Relaxed structures: Fm-3m GeTe(111) on Pnma GeS(100)

2 cells of GeTe(111) on 2 of GeS(100), with [10-1] along [001]; the film is strained by +4.9% and −1.1% in the plane and −1.4% along its normal. The learned potential PET-MAD placed the film on the substrate, for up to three pairs of terminations. DFT then relaxed up to 6 Å on each side of the interface, with the rest of the substrate held and the rest of the film rigid, and the same atoms of each slab alone.

The interface (34 Ge, 20 S and 14 Te atoms), relaxed in r2SCAN+rVV10:
68
Lattice="0 4.4093 0 -7.2042 0 0 0 0 64" pbc="T T F"
Ge -4.503 2.646 7.326
Ge -0.901 2.646 7.326
S -6.301 4.247 7.637
S -2.699 4.247 7.637
S -4.499 2.056 9.668
S -0.897 2.056 9.668
Ge -6.3 0.457 9.969
Ge -2.698 0.457 9.969
Ge -4.503 3.83 12.691
Ge -0.9 3.83 12.691
S -6.304 2.235 12.986
S -2.702 2.235 12.986
S -4.503 0.03 15.056
S -0.9 0.03 15.056
Ge -6.304 1.626 15.351
Ge -2.702 1.626 15.351
Ge -4.503 2.784 17.95
Ge -0.9 2.784 17.95
S -6.304 4.379 18.245
S -2.702 4.379 18.245
S -4.503 2.174 20.315
S -0.9 2.174 20.315
Ge -6.304 0.579 20.611
Ge -2.702 0.579 20.611
Ge -4.503 3.83 23.209
Ge -0.9 3.83 23.209
S -6.304 2.235 23.505
S -2.702 2.235 23.505
S -4.503 0.03 25.575
S -0.9 0.03 25.575
Ge -6.304 1.626 25.87
Ge -2.702 1.626 25.87
Ge -4.507 2.724 28.547
Ge -0.883 2.725 28.529
S -6.295 4.322 28.861
S -2.694 4.313 28.867
S -4.519 2.136 30.909
S -0.879 2.115 30.882
Ge -6.301 0.495 31.241
Ge -2.712 0.585 31.177
Ge -2.452 3.291 33.532
Te -1.165 0.943 34.812
Te -4.848 3.28 34.754
Ge -3.768 1.084 36.31
Ge -0.177 3.463 36.721
Te -6.079 1.01 38.232
Te -2.506 3.253 38.234
Ge -1.399 1.078 39.908
Ge -5.001 3.282 39.908
Te -3.8 1.078 41.599
Te -0.198 3.282 41.599
Ge -6.202 1.078 43.291
Ge -2.599 3.282 43.291
Te -1.399 1.078 44.982
Te -5.001 3.282 44.982
Ge -3.8 1.078 46.674
Ge -0.198 3.282 46.674
Te -6.202 1.078 48.365
Te -2.599 3.282 48.365
Ge -1.399 1.078 50.057
Ge -5.001 3.282 50.057
Te -0.326 3.287 51.724
Te -3.897 1.084 51.779
Ge -2.629 3.269 53.236
Ge -6.277 1.09 53.79
Te -1.606 1.1 55.272
Te -5.236 3.293 55.302
Ge -0.413 3.297 56.618

The strained slab of Fm-3m GeTe(111) alone (14 Ge and 14 Te atoms), relaxed in r2SCAN+rVV10:
28
Lattice="0 4.4093 0 -7.2042 0 0 0 0 38.4" pbc="T T F"
Ge -2.425 3.393 7.7
Te -1.191 1.246 8.985
Te -4.786 3.375 8.966
Ge -3.739 1.19 10.495
Ge -0.163 3.182 10.961
Te -6.076 1.167 12.434
Te -2.498 3.332 12.439
Ge -1.4 1.113 14.121
Ge -5.002 3.318 14.121
Te -3.801 1.113 15.812
Te -0.199 3.318 15.812
Ge -6.203 1.113 17.504
Ge -2.601 3.318 17.504
Te -1.4 1.113 19.195
Te -5.002 3.318 19.195
Ge -3.801 1.113 20.887
Ge -0.199 3.318 20.887
Te -6.203 1.113 22.578
Te -2.601 3.318 22.578
Ge -1.4 1.113 24.27
Ge -5.002 3.318 24.27
Te -0.327 3.323 25.937
Te -3.899 1.12 25.992
Ge -2.63 3.305 27.448
Ge -6.278 1.126 28.003
Te -1.608 1.136 29.485
Te -5.238 3.329 29.515
Ge -0.414 3.333 30.831
